Relaxed structures from a DFT study of these cases:
- the reaction Al* + pyridine(g) → Al(py)* (py = pyridine) at a top Al atom (originally bonded to 5 F) on α-AlF3(11-20)
- the reaction Al(py)* + 3 F* → Al vacancy + AlF3(py)(g) (py = pyridine) at a top Al atom (originally bonded to 5 F) on α-AlF3(11-20)
- the reaction Al* + 3 F* → Al vacancy + AlF3(g) at a top Al atom (originally bonded to 5 F) on α-AlF3(11-20)
- the reaction Al* + 3 F* + pyridine(g) → Al vacancy + AlF3(py)(g) (py = pyridine) at a top Al atom (originally bonded to 5 F) on α-AlF3(11-20)
- the vacancy left by removing a top Al atom (originally bonded to 5 F) and 3 F on α-AlF3(11-20)
- the etch reaction AlF3(s) + pyridine(g) → AlF3(py)(g) (py = pyridine) of bulk AlF3 (R-3c)
- a top Al atom (originally bonded to 5 F) carrying 1 py (py = pyridine) on α-AlF3(11-20)

They can include metastable forms and reference structures, such as a clean host or a free molecule. Learned potentials proposed many of the starting structures, and made any amorphous part.

A slab (Al32C5F96H5N), relaxed in r2SCAN+rVV10 with the first 20 atoms held:
139
Lattice="11.8504 0 0 4.3882 11.694 0 0 0 30" pbc="T T F"
F 0.965 1.328 6.005
F 8.915 1.521 6.021
F 5.028 4.251 6.005
F 12.96 4.435 6.013
F 9.062 7.156 6.022
F 5.164 7.356 6.008
F 13.143 10.1 6.006
F 9.213 10.267 6
F 6.961 2.878 6.901
F 11.018 5.801 6.902
F 15.077 8.724 6.902
F 7.287 11.648 6.902
Al 1.901 1.391 7.354
Al 7.961 1.445 7.357
Al 5.964 4.315 7.354
Al 12.016 4.366 7.356
Al 10.017 7.234 7.358
Al 4.225 7.288 7.354
Al 8.283 10.21 7.353
Al 14.081 10.161 7.354
F 12.882 2.876 7.973
F 5.097 5.802 7.972
F 9.156 8.726 7.973
F 13.21 11.647 7.975
F 6.492 0.763 8.125
F 3.364 2.06 8.141
F 10.556 3.696 8.142
F 7.426 4.992 8.138
F 2.76 6.603 8.116
F 11.485 7.914 8.122
F 6.825 9.534 8.15
F 15.548 10.85 8.12
F 1.323 0.503 8.761
F 8.554 2.333 8.762
F 5.377 3.423 8.759
F 12.603 5.257 8.751
F 9.435 6.351 8.767
F 4.808 8.183 8.754
F 13.492 9.27 8.753
F 8.867 11.103 8.756
F 10.866 1.428 9.244
F 3.065 4.327 9.223
F 11.173 10.18 9.226
F 7.121 7.263 9.25
Al 3.953 2.848 9.67
Al 9.98 2.917 9.676
Al 8.01 5.777 9.673
Al 14.031 5.823 9.655
Al 6.22 8.744 9.684
Al 12.067 8.692 9.656
Al 16.137 11.629 9.661
Al 10.292 11.669 9.658
F 4.935 1.414 10.124
F 8.99 4.344 10.13
F 13.048 7.26 10.114
F 5.251 10.19 10.129
F 14.716 10.998 10.538
F 7.316 0.605 10.556
F 2.567 2.219 10.612
F 11.372 3.531 10.614
F 6.61 5.148 10.59
F 3.591 6.435 10.551
F 10.662 8.068 10.571
F 7.624 9.372 10.603
F 13.414 4.972 11.121
F 12.674 9.546 11.136
F 0.525 0.77 11.159
F 9.345 2.083 11.158
F 4.572 3.682 11.162
F 8.631 6.61 11.168
F 5.576 7.904 11.153
F 9.663 10.834 11.152
F 6.954 2.879 11.609
F 11.004 5.791 11.602
F 15.032 8.697 11.575
F 7.289 11.647 11.656
Al 7.935 1.44 12.035
Al 14.102 10.159 12.015
Al 1.921 1.394 12.093
Al 5.975 4.316 12.068
Al 12.036 4.399 12.091
Al 10.053 7.232 12.06
Al 4.152 7.257 12.075
Al 8.265 10.201 12.079
F 12.904 2.891 12.518
F 5.091 5.792 12.497
F 9.166 8.717 12.499
F 13.232 11.662 12.458
F 6.523 0.847 12.949
F 2.754 6.627 12.942
F 15.553 10.724 12.894
F 10.631 3.801 13.041
F 7.394 4.873 13.013
F 11.49 7.79 12.966
F 6.862 9.618 13.019
F 3.32 1.952 13.071
F 12.628 5.243 13.549
F 4.758 8.113 13.547
F 1.314 0.605 13.624
F 8.5 2.216 13.587
F 5.398 3.527 13.608
F 9.458 6.466 13.611
F 13.528 9.447 13.564
F 8.866 10.97 13.614
F 10.851 1.405 13.719
F 11.198 10.174 13.714
F 7.075 7.226 13.8
F 3.014 4.265 13.975
Al 12.091 8.717 14.336
Al 16.068 11.587 14.329
Al 3.99 2.838 14.444
Al 9.959 2.856 14.361
Al 8.008 5.782 14.388
Al 6.196 8.722 14.385
Al 10.345 11.642 14.35
Al 2.26 5.856 14.559
F 4.99 1.377 14.818
F 9.017 4.329 14.819
F 13.192 7.423 14.83
F 5.222 10.185 14.831
F 3.707 6.304 15.31
H 11.327 5.628 15.485
F 15.058 11.48 15.628
F 11.098 8.577 15.652
F 11.271 11.661 15.714
F 10.722 2.755 15.82
F 7.076 8.771 15.777
F 7.278 5.777 15.863
F 3.375 2.824 15.98
N 13.215 5.249 16.227
C 11.883 5.359 16.372
H 3.171 4.905 17.158
C 2.104 4.949 17.311
C 11.242 5.165 17.577
H 10.167 5.267 17.63
C 13.381 4.725 18.547
C 12.005 4.834 18.686
H 2.165 4.478 19.386
H 11.536 4.669 19.647

A slab (Al32C5F96H5N), relaxed in r2SCAN+rVV10 with the first 20 atoms held:
139
Lattice="11.8504 0 0 4.3882 11.694 0 0 0 30" pbc="T T F"
F 0.965 1.328 6.005
F 8.915 1.521 6.021
F 5.028 4.251 6.005
F 12.96 4.435 6.013
F 9.062 7.156 6.022
F 5.164 7.356 6.008
F 13.143 10.1 6.006
F 9.213 10.267 6
F 6.961 2.878 6.901
F 11.018 5.801 6.902
F 15.077 8.724 6.902
F 7.287 11.648 6.902
Al 1.901 1.391 7.354
Al 7.961 1.445 7.357
Al 5.964 4.315 7.354
Al 12.016 4.366 7.356
Al 10.017 7.234 7.358
Al 4.225 7.288 7.354
Al 8.283 10.21 7.353
Al 14.081 10.161 7.354
F 12.884 2.876 7.973
F 5.096 5.801 7.973
F 9.156 8.726 7.972
F 13.212 11.648 7.974
F 6.488 0.753 8.107
F 3.366 2.064 8.134
F 7.432 4.998 8.12
F 2.759 6.603 8.123
F 11.484 7.909 8.136
F 6.822 9.538 8.144
F 10.562 3.697 8.158
F 15.538 10.843 8.154
F 1.322 0.505 8.764
F 8.556 2.332 8.761
F 5.381 3.423 8.756
F 12.597 5.256 8.755
F 9.441 6.348 8.765
F 4.807 8.186 8.75
F 13.495 9.273 8.761
F 8.864 11.102 8.753
F 3.064 4.332 9.225
F 7.127 7.272 9.231
F 11.176 10.17 9.227
F 10.871 1.428 9.262
Al 10.293 11.663 9.645
Al 3.958 2.85 9.66
Al 9.975 2.916 9.685
Al 8.009 5.782 9.658
Al 14.02 5.818 9.664
Al 6.222 8.745 9.679
Al 12.077 8.693 9.672
Al 16.144 11.631 9.685
F 4.94 1.412 10.113
F 8.977 4.343 10.128
F 13.05 7.259 10.125
F 5.257 10.19 10.137
F 7.332 0.593 10.516
F 6.586 5.166 10.544
F 2.571 2.235 10.606
F 3.574 6.451 10.555
F 10.681 8.055 10.592
F 7.626 9.379 10.591
F 14.746 11.024 10.62
F 11.348 3.519 10.659
F 13.384 4.965 11.128
F 5.575 7.895 11.14
F 9.675 10.825 11.137
F 0.554 0.769 11.176
F 9.341 2.07 11.158
F 4.567 3.682 11.151
F 8.628 6.617 11.151
F 12.699 9.546 11.155
F 6.947 2.883 11.528
F 15.064 8.745 11.632
F 7.332 11.676 11.632
F 10.97 5.757 11.658
Al 7.904 1.441 11.996
Al 5.984 4.323 12.023
Al 1.965 1.41 12.087
Al 12.018 4.377 12.131
Al 10.038 7.229 12.07
Al 4.148 7.258 12.074
Al 8.27 10.209 12.066
Al 14.101 10.181 12.083
F 12.917 2.878 12.536
F 5.078 5.779 12.483
F 9.155 8.722 12.486
F 13.184 11.666 12.485
F 6.465 0.848 12.86
F 7.419 4.894 12.916
F 2.728 6.646 12.93
F 11.47 7.771 12.997
F 6.84 9.66 12.986
F 3.348 1.98 13.09
F 15.467 10.795 13.085
F 10.662 3.741 13.158
F 8.422 2.242 13.536
F 4.766 8.094 13.533
F 1.373 0.607 13.609
F 5.475 3.51 13.57
F 12.645 5.205 13.572
F 9.429 6.501 13.617
F 13.509 9.421 13.616
F 8.867 10.974 13.602
F 7.08 7.256 13.686
F 11.162 10.137 13.686
F 10.808 1.399 13.914
F 3.089 4.286 13.95
Al 7.95 5.803 14.33
Al 6.212 8.712 14.339
Al 10.375 11.646 14.297
Al 9.806 2.85 14.432
Al 4.084 2.869 14.447
Al 12.068 8.694 14.366
Al 16.206 11.658 14.448
Al 2.276 5.846 14.545
F 5.005 1.351 14.815
F 8.961 4.398 14.786
F 5.197 10.114 14.824
F 13.109 7.347 14.875
H 12.686 3.305 15.3
F 3.672 6.43 15.292
F 7.082 0.085 15.528
F 7.033 5.746 15.695
F 7.163 8.767 15.686
F 11.181 8.731 15.758
F 11.596 0.293 16.046
F 10.051 2.566 16.031
F 3.622 2.984 16.027
C 12.83 3.81 16.249
N 13.404 5.019 16.19
H 14.112 6.643 17.245
C 13.627 5.681 17.34
H 12.004 2.231 17.413
C 12.466 3.207 17.438
C 12.698 3.894 18.618
C 13.281 5.153 18.566
H 13.477 5.724 19.463
H 12.427 3.452 19.569

A slab (Al32C5F96H5N), relaxed in r2SCAN+rVV10 with the first 20 atoms held:
139
Lattice="11.8504 0 0 4.3882 11.694 0 0 0 30" pbc="T T F"
F 0.965 1.328 6.005
F 8.915 1.521 6.021
F 5.028 4.251 6.005
F 12.96 4.435 6.013
F 9.062 7.156 6.022
F 5.164 7.356 6.008
F 13.143 10.1 6.006
F 9.213 10.267 6
F 6.961 2.878 6.901
F 11.018 5.801 6.902
F 15.077 8.724 6.902
F 7.287 11.648 6.902
Al 1.901 1.391 7.354
Al 7.961 1.445 7.357
Al 5.964 4.315 7.354
Al 12.016 4.366 7.356
Al 10.017 7.234 7.358
Al 4.225 7.288 7.354
Al 8.283 10.21 7.353
Al 14.081 10.161 7.354
F 12.883 2.876 7.971
F 5.097 5.802 7.973
F 9.156 8.726 7.973
F 13.21 11.647 7.975
F 6.488 0.756 8.112
F 3.364 2.059 8.141
F 7.429 4.995 8.129
F 2.759 6.6 8.117
F 11.484 7.909 8.129
F 6.823 9.538 8.144
F 15.544 10.851 8.132
F 10.561 3.701 8.157
F 4.811 8.187 8.748
F 1.324 0.504 8.764
F 8.56 2.333 8.761
F 5.374 3.423 8.757
F 12.598 5.255 8.756
F 9.44 6.348 8.766
F 13.49 9.271 8.756
F 8.863 11.104 8.754
F 3.057 4.323 9.227
F 7.131 7.272 9.237
F 11.168 10.17 9.223
F 10.876 1.435 9.255
Al 10.291 11.665 9.647
Al 3.952 2.846 9.668
Al 9.981 2.921 9.686
Al 8.01 5.782 9.666
Al 14.025 5.818 9.659
Al 6.225 8.748 9.677
Al 12.068 8.688 9.662
Al 16.14 11.632 9.671
F 4.939 1.412 10.119
F 8.982 4.345 10.131
F 13.051 7.259 10.118
F 5.253 10.191 10.131
F 7.328 0.596 10.524
F 3.59 6.438 10.54
F 2.57 2.222 10.62
F 6.595 5.161 10.561
F 10.677 8.054 10.59
F 7.626 9.382 10.597
F 14.72 11.014 10.56
F 11.356 3.531 10.656
F 13.399 4.972 11.133
F 5.583 7.896 11.135
F 12.676 9.546 11.141
F 9.669 10.831 11.143
F 0.537 0.768 11.173
F 9.344 2.077 11.159
F 4.566 3.682 11.157
F 8.635 6.613 11.161
F 6.949 2.881 11.557
F 15.043 8.72 11.566
F 10.996 5.777 11.656
F 7.306 11.662 11.66
Al 7.916 1.437 12.004
Al 5.978 4.322 12.04
Al 14.097 10.165 12.028
Al 1.935 1.398 12.104
Al 12.037 4.395 12.135
Al 10.045 7.229 12.079
Al 4.152 7.264 12.055
Al 8.273 10.207 12.076
F 12.914 2.887 12.539
F 5.08 5.789 12.485
F 9.165 8.722 12.494
F 13.209 11.661 12.463
F 6.489 0.842 12.886
F 7.405 4.888 12.95
F 2.732 6.649 12.906
F 15.518 10.751 12.946
F 11.476 7.777 13.006
F 6.865 9.636 13.007
F 3.327 1.963 13.093
F 10.655 3.784 13.127
F 4.759 8.142 13.501
F 1.318 0.616 13.638
F 8.448 2.221 13.554
F 5.446 3.513 13.584
F 12.664 5.209 13.599
F 9.429 6.484 13.622
F 13.532 9.427 13.577
F 8.878 10.974 13.613
F 7.065 7.238 13.737
F 11.191 10.155 13.696
F 10.836 1.417 13.805
F 3.093 4.295 13.969
Al 10.378 11.646 14.318
Al 4.047 2.847 14.448
Al 9.858 2.85 14.394
Al 7.961 5.788 14.36
Al 6.198 8.714 14.358
Al 12.098 8.711 14.36
Al 16.093 11.597 14.369
Al 2.32 5.876 14.538
F 5.018 1.369 14.817
F 8.96 4.354 14.799
F 5.235 10.168 14.818
F 13.168 7.384 14.861
F 3.763 6.451 15.215
H 12.597 3.483 15.532
F 7.021 0.051 15.603
F 7.093 8.742 15.742
F 11.189 8.701 15.737
F 7.099 5.737 15.76
F 15.257 11.555 15.786
F 10.344 2.631 15.951
F 3.446 2.859 15.988
N 13.515 5.172 16.267
C 12.825 4.038 16.431
H 2.569 6.787 17.178
C 13.844 5.89 17.358
H 11.863 2.66 17.737
C 12.433 3.574 17.672
C 13.49 5.493 18.63
C 12.773 4.314 18.792
H 13.776 6.102 19.476
H 12.482 3.979 19.779
